Relaxed surfaces of Y4BiPdSe3 (R3m)

Miller indices refer to the conventional cell with roughly a = 4.2 Å, c = 40.7 Å. A slab's termination, or an adsorbate's site, needn't be the most stable one. Unless it was free, the lattice is the bulk crystal's, which may come from another functional.

A (01-18) slab (8 Bi, 8 Pd, 24 Se and 32 Y atoms), relaxed in r2SCAN+rVV10 with the first 34 atoms held:
72
Lattice="8.588 0 0 0 16.9001 0 0 0 27.3449" pbc="T T F"
Y 0 12.491 11.879
Y 4.294 12.491 11.879
Se 2.147 10.53 11.989
Se 6.441 10.53 11.989
Bi 2.147 14.823 12.039
Bi 6.441 14.823 12.039
Y 0 8.53 12.07
Y 4.294 8.53 12.07
Se 2.147 6.553 12.169
Se 6.441 6.553 12.169
Y 0 4.592 12.278
Y 4.294 4.592 12.278
Y 0 0.555 12.415
Y 4.294 0.555 12.415
Se 2.147 2.584 12.354
Se 6.441 2.584 12.354
Pd 0 14.966 13.672
Pd 4.294 14.966 13.672
Y 2.147 10.309 14.891
Y 6.441 10.309 14.891
Se 0 8.348 15
Se 4.294 8.348 15
Bi 0 12.641 15.05
Bi 4.294 12.641 15.05
Y 2.147 6.348 15.082
Y 6.441 6.348 15.082
Se 0 4.371 15.18
Se 4.294 4.371 15.18
Y 2.147 2.41 15.29
Y 6.441 2.41 15.29
Se 0 0.402 15.366
Se 4.294 0.402 15.366
Y 2.147 15.273 15.426
Y 6.441 15.273 15.426
Pd 0 2.696 7.819
Bi 0 0.135 8.606
Bi 4.294 0.332 8.691
Se 0 12.634 8.92
Se 4.294 12.619 8.899
Se 0 8.631 9.028
Se 4.294 8.63 9.018
Y 2.185 14.657 9.02
Y 6.403 14.657 9.02
Se 4.294 4.723 9.299
Se 0 4.784 9.269
Y 2.15 10.608 9.275
Y 6.438 10.608 9.275
Y 2.228 2.723 9.448
Y 6.36 2.723 9.448
Y 2.158 6.726 9.476
Y 6.43 6.726 9.476
Pd 2.118 0.186 10.497
Pd 6.47 0.186 10.497
Pd 2.157 12.534 16.722
Pd 6.431 12.534 16.722
Y 0 8.214 17.754
Y 4.294 8.442 17.819
Y 0 4.356 17.874
Y 4.294 4.352 17.877
Y 0 0.452 18.074
Y 4.294 0.455 18.078
Se 2.192 6.356 18.073
Se 6.396 6.356 18.073
Se 2.146 2.434 18.31
Se 6.442 2.434 18.31
Y 0 13.302 18.288
Y 4.294 12.997 18.376
Se 2.17 15.351 18.446
Se 6.418 15.351 18.446
Bi 1.837 10.569 18.662
Bi 6.751 10.569 18.662
Pd 4.294 10.537 19.699

A (01-18) slab (4 Bi, 4 Pd, 12 Se and 16 Y atoms), relaxed in r2SCAN+rVV10 with the first 18 atoms held:
36
Lattice="4.294 0 0 0 16.9001 0 0 0 26.1268" pbc="T T F"
Y 2.147 14.673 10.661
Bi 0 0.105 10.82
Se 0 12.712 10.771
Y 2.147 10.712 10.852
Se 0 8.735 10.951
Se 0 4.766 11.136
Y 2.147 6.774 11.06
Y 2.147 2.737 11.197
Pd 2.147 0.248 12.454
Y 0 12.491 13.672
Se 2.147 10.53 13.782
Bi 2.147 14.823 13.832
Y 0 8.53 13.863
Se 2.147 6.553 13.962
Se 2.147 2.584 14.147
Y 0 4.592 14.072
Y 0 0.555 14.208
Pd 0 14.966 15.466
Bi 2.147 2.536 7.456
Se 2.147 14.824 7.699
Se 2.147 10.777 7.81
Y 0 16.898 7.805
Se 2.147 6.853 8.077
Y 0 12.774 8.059
Y 0 4.907 8.213
Y 0 8.848 8.262
Pd 0 2.389 9.307
Y 2.147 10.422 16.566
Y 2.147 6.495 16.657
Y 2.147 2.644 16.865
Se 0 8.496 16.861
Se 0 4.595 17.087
Bi 0 12.702 17.077
Se 0 0.615 17.24
Y 2.147 15.335 17.192
Pd 2.147 12.903 18.583

A (01-15) slab (4 Bi, 4 Pd, 12 Se and 16 Y atoms), relaxed in r2SCAN+rVV10 with the first 13 atoms held:
36
Lattice="4.294 0 0 2.147 15.023 0 0 0 28.6911" pbc="T T F"
Y 4.294 6.527 12.33
Pd 4.294 13.154 12.61
Se 2.147 4.611 12.823
Y 4.294 2.711 13.323
Se 2.147 0.759 13.8
Y 2.147 13.806 14.266
Bi 4.294 11.153 14.425
Y 2.147 8.836 14.736
Se 4.294 6.936 15.237
Y 2.147 4.993 15.718
Pd 2.147 11.619 15.997
Se 4.294 3.076 16.21
Y 2.147 1.177 16.711
Bi 4.294 14.131 7.101
Y 2.147 11.884 8
Se 4.294 9.784 8.526
Pd 2.147 14.486 8.878
Y 2.147 7.855 9.297
Se 4.294 5.932 9.386
Y 2.147 4.168 10.143
Se 4.294 2.175 10.387
Y 2.147 0.156 10.535
Bi 2.147 12.717 10.994
Y 4.294 10.351 11.39
Se 2.147 8.48 11.966
Se 2.147 14.173 17.09
Bi 2.147 9.642 17.944
Y 4.294 12.104 17.917
Y 4.294 7.411 18.045
Se 2.147 5.568 18.642
Y 4.294 3.593 18.856
Se 2.147 1.844 19.625
Y 2.147 14.903 19.743
Pd 4.294 9.833 19.792
Se 4.294 13.251 20.718
Y 2.147 11.205 20.861

A (0001) slab (1 Bi, 1 Pd, 3 Se and 4 Y atoms), relaxed in r2SCAN+rVV10 with the first 3 atoms held:
9
Lattice="4.294 0 0 -2.147 3.7187 0 0 0 27.3773" pbc="T T F"
Y 0 0 12.298
Se 2.147 1.24 13.87
Y 0 2.479 15.393
Se 0 0 7.615
Y 2.147 1.24 8.872
Se 0 2.479 10.675
Bi 0 0 17.328
Pd 0 2.479 18.585
Y 2.147 1.24 19.723

A (0 1 -1 11) slab (4 Bi, 4 Pd, 12 Se and 16 Y atoms), relaxed in r2SCAN+rVV10 with the first 14 atoms held:
36
Lattice="4.294 0 0 2.147 19.3183 0 0 0 25.5806" pbc="T T F"
Y 4.294 7.462 10.93
Pd 2.147 16.194 10.882
Se 2.147 9.45 11.162
Y 4.294 11.405 11.359
Bi 2.147 13.684 11.88
Y 4.294 16.225 12.662
Se 2.147 18.238 12.919
Y 2.147 0.915 13.157
Se 4.294 2.87 13.354
Pd 4.294 13.569 13.516
Y 2.147 4.837 13.565
Se 4.294 6.826 13.796
Y 2.147 8.78 13.994
Bi 4.294 11.059 14.514
Se 4.294 4.13 7.754
Se 4.294 7.978 7.973
Y 2.147 5.893 8.104
Se 4.294 11.971 8.44
Pd 4.294 19.011 8.38
Y 2.148 9.928 8.494
Y 2.148 13.971 8.888
Bi 4.294 16.382 8.982
Y 2.147 18.858 10.094
Se 2.147 1.562 10.229
Y 4.294 3.499 10.528
Se 2.147 5.475 10.8
Y 2.147 13.592 15.36
Se 4.295 15.753 15.629
Y 2.147 17.834 15.604
Y 4.294 2.325 15.999
Se 2.147 0.385 16.138
Pd 2.147 11.011 16.288
Se 2.147 4.25 16.51
Y 4.294 6.239 16.486
Bi 2.147 8.228 17.397
Y 4.294 10.454 17.803
